Relaxed structures from a DFT study of Mg in place of Ga paired with O in place of N at the 180° domain wall on (10-10) in wurtzite GaN

They can include metastable forms and reference structures, such as a clean host or a free molecule. Learned potentials proposed many of the starting structures, and made any amorphous part.

The defect with the wall at one place (Ga107MgN107O), relaxed in r2SCAN+rVV10:
216
Lattice="10.3488 0 0 0 9.5308 0 0.0003 1.5883 24.8542" pbc="T T T"
N 2.861 2.295 0.972
Ga 4.841 2.295 0.979
N 8.035 2.295 0.972
Ga 10.015 2.295 0.978
N 2.861 5.472 0.972
Ga 4.841 5.472 0.979
N 8.035 5.472 0.972
Ga 10.015 5.472 0.978
N 2.861 8.648 0.973
Ga 4.84 8.649 0.979
N 8.035 8.649 0.973
Ga 10.014 8.648 0.979
Ga 2.233 0.706 1.847
Ga 7.407 0.707 1.848
Ga 2.234 3.883 1.847
Ga 7.407 3.883 1.848
Ga 2.233 7.06 1.847
Ga 7.407 7.06 1.848
N 0.292 0.706 1.867
N 5.467 0.706 1.868
N 0.293 3.883 1.867
N 5.467 3.883 1.868
N 0.292 7.06 1.868
N 5.467 7.06 1.868
N 2.867 0.707 3.695
Ga 4.813 0.707 3.701
N 8.041 0.707 3.695
Ga 9.986 0.707 3.698
N 2.868 3.883 3.694
Ga 4.813 3.883 3.7
N 8.042 3.883 3.696
Ga 9.987 3.883 3.698
N 2.867 7.06 3.695
Ga 4.813 7.06 3.701
N 8.041 7.06 3.696
Ga 9.986 7.06 3.698
N 0.281 2.295 4.612
Ga 2.232 2.296 4.605
N 5.454 2.295 4.613
Ga 7.404 2.295 4.607
N 0.281 5.471 4.612
Ga 2.231 5.471 4.605
N 5.454 5.471 4.613
Ga 7.404 5.471 4.607
N 0.28 8.649 4.611
Ga 2.231 8.649 4.604
N 5.453 8.649 4.613
Ga 7.402 8.649 4.604
N 2.864 2.296 6.444
Ga 4.815 2.297 6.446
N 8.039 2.294 6.447
Ga 9.986 2.301 6.439
N 2.864 5.47 6.444
Ga 4.815 5.469 6.446
N 8.039 5.472 6.447
Ga 9.986 5.465 6.439
N 2.864 8.649 6.444
Ga 4.815 8.649 6.446
N 8.036 8.649 6.444
Ga 9.981 8.649 6.435
N 0.278 0.703 7.356
Ga 2.229 0.708 7.351
N 5.449 0.707 7.363
Ga 7.396 0.705 7.359
N 0.276 3.883 7.367
Ga 2.227 3.883 7.363
N 5.451 3.883 7.365
Ga 7.399 3.883 7.365
N 0.278 7.064 7.356
Ga 2.229 7.058 7.351
N 5.449 7.059 7.363
Ga 7.396 7.061 7.359
N 2.849 0.711 9.19
Ga 4.814 0.713 9.2
N 8.044 0.697 9.197
Ga 9.97 0.761 9.16
N 2.863 3.883 9.195
Ga 4.816 3.883 9.205
N 8.04 3.883 9.198
Ga 9.988 3.883 9.209
Ga 9.97 7.005 9.16
N 2.849 7.055 9.19
Ga 4.814 7.054 9.2
N 8.044 7.069 9.197
O 0.31 8.649 10.013
N 0.276 2.284 10.121
Ga 2.225 2.301 10.121
N 5.452 2.293 10.114
Ga 7.397 2.296 10.12
N 0.276 5.482 10.121
Ga 2.225 5.465 10.121
N 5.452 5.473 10.114
Ga 7.397 5.471 10.12
Ga 2.301 8.649 10.103
N 5.422 8.649 10.107
Ga 7.373 8.649 10.129
N 2.883 2.302 11.939
N 8.042 2.295 11.945
N 2.883 5.465 11.939
N 8.042 5.471 11.945
N 2.849 8.649 11.938
N 7.987 8.649 11.927
Ga 4.817 2.297 11.971
Ga 9.986 2.292 11.993
Ga 4.817 5.47 11.971
Ga 9.986 5.475 11.993
Ga 4.811 8.649 11.975
Mg 10.001 8.649 11.973
N 0.267 3.883 12.84
Ga 2.242 3.883 12.835
N 5.446 3.883 12.845
Ga 7.423 3.883 12.837
Ga 2.233 7.043 12.844
N 5.426 7.057 12.848
Ga 7.42 7.075 12.828
N 5.426 10.24 12.848
Ga 7.42 10.222 12.828
Ga 2.233 10.254 12.844
N 0.297 6.998 12.87
N 0.297 10.299 12.87
Ga 0.338 3.883 14.787
N 2.32 3.883 14.775
Ga 5.518 3.883 14.791
N 7.497 3.883 14.777
Ga 0.346 7.05 14.782
N 2.337 7.064 14.788
Ga 5.514 7.059 14.79
N 7.492 7.059 14.773
Ga 0.346 10.247 14.782
N 2.337 10.233 14.788
Ga 5.514 10.238 14.79
N 7.492 10.238 14.773
Ga 8.128 8.649 15.649
Ga 2.949 2.295 15.658
N 4.891 2.297 15.677
Ga 8.125 2.292 15.655
N 10.063 2.299 15.686
Ga 2.949 5.472 15.658
N 4.891 5.469 15.677
Ga 8.125 5.474 15.655
N 10.063 5.467 15.686
Ga 2.955 8.648 15.663
N 4.896 8.648 15.679
N 10.068 8.648 15.672
Ga 0.367 2.296 17.514
N 2.314 2.296 17.505
Ga 5.542 2.295 17.511
N 7.487 2.294 17.502
Ga 0.367 5.47 17.514
N 2.314 5.47 17.505
Ga 5.542 5.471 17.512
N 7.487 5.471 17.502
Ga 0.367 8.648 17.505
N 2.314 8.648 17.508
Ga 5.546 8.648 17.511
N 7.491 8.648 17.5
Ga 2.95 3.883 18.416
N 4.9 3.883 18.423
Ga 8.125 3.883 18.413
N 10.074 3.883 18.428
Ga 2.95 7.06 18.414
N 4.9 7.06 18.422
Ga 8.126 7.06 18.412
N 10.075 7.061 18.422
Ga 2.95 10.237 18.414
N 4.9 10.237 18.422
Ga 8.126 10.236 18.412
N 10.075 10.236 18.422
Ga 0.363 3.883 20.259
N 2.313 3.883 20.256
Ga 5.537 3.883 20.256
N 7.487 3.883 20.254
Ga 0.363 7.06 20.255
N 2.313 7.059 20.255
Ga 5.537 7.06 20.255
N 7.487 7.06 20.253
Ga 0.363 10.236 20.255
N 2.313 10.237 20.255
Ga 5.537 10.237 20.255
N 7.487 10.237 20.253
Ga 2.955 2.294 21.16
N 4.901 2.294 21.172
Ga 8.129 2.294 21.159
N 10.075 2.293 21.173
Ga 2.955 5.472 21.16
N 4.901 5.472 21.172
Ga 8.129 5.472 21.158
N 10.075 5.472 21.173
Ga 2.955 8.648 21.159
N 4.901 8.648 21.172
Ga 8.129 8.648 21.158
N 10.075 8.648 21.173
Ga 0.362 2.294 23.013
N 2.303 2.294 23
Ga 5.537 2.294 23.012
N 7.478 2.294 22.999
Ga 0.362 5.472 23.013
N 2.303 5.472 23
Ga 5.537 5.471 23.012
N 7.478 5.471 22.999
Ga 0.362 8.648 23.012
N 2.303 8.648 23
Ga 5.537 8.648 23.012
N 7.478 8.648 22.999
Ga 2.931 3.883 23.881
N 4.91 3.883 23.895
Ga 8.105 3.883 23.881
N 10.084 3.883 23.894
Ga 2.931 7.06 23.881
N 4.91 7.06 23.895
Ga 8.105 7.06 23.881
N 10.084 7.06 23.895
Ga 2.931 10.237 23.881
N 4.91 10.237 23.895
Ga 8.105 10.237 23.881
N 10.084 10.236 23.895

The defect with the wall at one place (Ga107MgN107O), relaxed in r2SCAN+rVV10:
216
Lattice="10.3488 0 0 0 9.5308 0 0.0003 1.5883 24.8542" pbc="T T T"
N 2.861 2.295 0.972
Ga 4.841 2.295 0.978
N 8.036 2.295 0.972
Ga 10.015 2.295 0.979
N 2.861 5.472 0.972
Ga 4.841 5.472 0.979
N 8.035 5.471 0.973
Ga 10.015 5.472 0.979
N 2.861 8.648 0.972
Ga 4.841 8.649 0.979
N 8.035 8.648 0.973
Ga 10.015 8.648 0.979
Ga 2.234 0.706 1.847
Ga 7.407 0.707 1.848
Ga 2.234 3.883 1.847
Ga 7.408 3.883 1.848
Ga 2.234 7.06 1.847
Ga 7.407 7.06 1.848
N 0.293 0.706 1.868
N 5.467 0.706 1.868
N 0.293 3.883 1.867
N 5.467 3.883 1.867
N 0.293 7.06 1.868
N 5.467 7.06 1.868
N 2.867 0.707 3.695
Ga 4.813 0.707 3.7
N 8.041 0.707 3.696
Ga 9.986 0.707 3.698
N 2.868 3.883 3.694
Ga 4.814 3.883 3.7
N 8.042 3.883 3.696
Ga 9.987 3.883 3.698
N 2.867 7.06 3.695
Ga 4.813 7.06 3.7
N 8.041 7.06 3.696
Ga 9.986 7.059 3.699
N 0.281 2.295 4.612
Ga 2.232 2.296 4.605
N 5.454 2.295 4.613
Ga 7.404 2.295 4.608
N 0.281 5.471 4.612
Ga 2.232 5.471 4.605
N 5.454 5.471 4.613
Ga 7.404 5.471 4.608
N 0.28 8.649 4.611
Ga 2.231 8.649 4.604
N 5.453 8.649 4.613
Ga 7.402 8.649 4.604
N 2.864 2.296 6.445
Ga 4.815 2.297 6.445
N 8.039 2.294 6.448
Ga 9.986 2.302 6.439
N 2.865 5.47 6.445
Ga 4.815 5.469 6.445
N 8.039 5.472 6.448
Ga 9.986 5.465 6.439
N 2.864 8.649 6.444
Ga 4.815 8.649 6.446
N 8.036 8.649 6.444
Ga 9.981 8.649 6.435
N 0.278 0.703 7.355
Ga 2.229 0.708 7.353
N 5.449 0.708 7.363
Ga 7.397 0.705 7.361
N 0.277 3.883 7.367
Ga 2.228 3.883 7.364
N 5.452 3.883 7.364
Ga 7.4 3.883 7.366
N 0.278 7.063 7.355
Ga 2.229 7.058 7.353
N 5.449 7.059 7.363
Ga 7.397 7.061 7.361
N 2.85 0.711 9.191
Ga 4.813 0.713 9.197
N 8.045 0.697 9.198
Ga 9.97 0.761 9.157
N 2.864 3.883 9.196
Ga 4.816 3.883 9.203
N 8.041 3.883 9.198
Ga 9.987 3.883 9.207
Ga 9.97 7.005 9.157
N 2.85 7.055 9.191
Ga 4.813 7.053 9.197
N 8.045 7.069 9.198
O 0.311 8.648 10.012
N 0.278 2.284 10.121
Ga 2.23 2.301 10.128
N 5.454 2.293 10.113
Ga 7.403 2.296 10.128
N 0.278 5.482 10.12
Ga 2.23 5.465 10.128
N 5.454 5.473 10.113
Ga 7.403 5.471 10.128
Ga 2.307 8.648 10.111
N 5.422 8.649 10.105
Ga 7.377 8.648 10.137
N 2.876 2.301 11.946
N 2.876 5.465 11.946
N 2.841 8.649 11.948
N 7.978 8.649 11.935
Ga 4.819 2.297 11.962
N 8.036 2.295 11.951
Ga 9.99 2.291 11.984
Ga 4.819 5.47 11.962
N 8.036 5.471 11.951
Ga 9.99 5.476 11.984
Ga 4.816 8.649 11.966
Mg 10.006 8.649 11.959
N 0.279 3.883 12.868
Ga 2.221 3.883 12.865
N 5.456 3.883 12.871
Ga 7.401 3.883 12.867
N 0.307 6.998 12.898
Ga 2.212 7.041 12.877
N 5.44 7.056 12.872
Ga 7.397 7.075 12.856
N 5.44 10.241 12.872
Ga 7.397 10.222 12.856
N 0.307 10.3 12.898
Ga 2.212 10.256 12.877
N 2.877 3.883 14.699
Ga 4.818 3.883 14.718
N 8.056 3.883 14.699
Ga 9.999 3.883 14.72
N 2.885 7.06 14.707
Ga 4.82 7.059 14.721
N 8.054 7.059 14.695
Ga 10.002 7.053 14.704
N 2.885 10.237 14.707
Ga 4.82 10.238 14.721
N 8.054 10.238 14.695
Ga 10.002 10.244 14.704
N 0.268 2.299 15.613
Ga 2.245 2.294 15.588
N 5.45 2.297 15.596
Ga 7.43 2.293 15.583
N 0.268 5.467 15.613
Ga 2.245 5.473 15.588
N 5.45 5.47 15.596
Ga 7.43 5.474 15.583
N 0.27 8.648 15.596
Ga 2.247 8.649 15.585
N 5.454 8.648 15.595
Ga 7.435 8.648 15.582
Ga 0.341 2.297 17.545
N 2.323 2.295 17.533
Ga 5.518 2.295 17.537
N 7.497 2.295 17.528
Ga 0.341 5.469 17.545
N 2.323 5.471 17.533
Ga 5.518 5.471 17.537
N 7.497 5.471 17.528
Ga 0.339 8.648 17.534
N 2.32 8.648 17.53
Ga 5.52 8.648 17.535
N 7.499 8.648 17.528
Ga 2.951 3.883 18.407
N 4.891 3.883 18.426
Ga 8.124 3.883 18.406
N 10.063 3.883 18.436
Ga 2.95 7.061 18.405
N 4.891 7.061 18.424
Ga 8.125 7.06 18.404
N 10.065 7.061 18.429
Ga 2.95 10.236 18.405
N 4.891 10.236 18.424
Ga 8.125 10.237 18.404
N 10.065 10.236 18.429
Ga 0.366 3.883 20.267
N 2.313 3.883 20.255
Ga 5.541 3.883 20.262
N 7.487 3.883 20.254
Ga 0.367 7.061 20.263
N 2.313 7.06 20.253
Ga 5.541 7.06 20.26
N 7.487 7.06 20.253
Ga 0.367 10.236 20.263
N 2.314 10.237 20.253
Ga 5.541 10.237 20.26
N 7.487 10.237 20.253
Ga 2.954 2.294 21.157
N 4.901 2.294 21.171
Ga 8.128 2.294 21.157
N 10.075 2.293 21.175
Ga 2.954 5.472 21.157
N 4.901 5.472 21.171
Ga 8.128 5.472 21.157
N 10.075 5.473 21.174
Ga 2.954 8.648 21.157
N 4.901 8.648 21.171
Ga 8.128 8.648 21.156
N 10.075 8.648 21.174
Ga 0.363 2.294 23.015
N 2.304 2.294 23
Ga 5.538 2.294 23.013
N 7.478 2.294 22.999
Ga 0.363 5.472 23.014
N 2.304 5.472 22.999
Ga 5.538 5.472 23.012
N 7.478 5.471 22.999
Ga 0.363 8.648 23.014
N 2.304 8.648 22.999
Ga 5.538 8.648 23.012
N 7.478 8.648 22.999
Ga 2.931 3.883 23.88
N 4.911 3.883 23.894
Ga 8.105 3.883 23.881
N 10.085 3.883 23.895
Ga 2.931 7.06 23.881
N 4.911 7.06 23.894
Ga 8.105 7.06 23.881
N 10.085 7.06 23.895
Ga 2.931 10.237 23.881
N 4.911 10.237 23.894
Ga 8.105 10.237 23.881
N 10.085 10.236 23.896
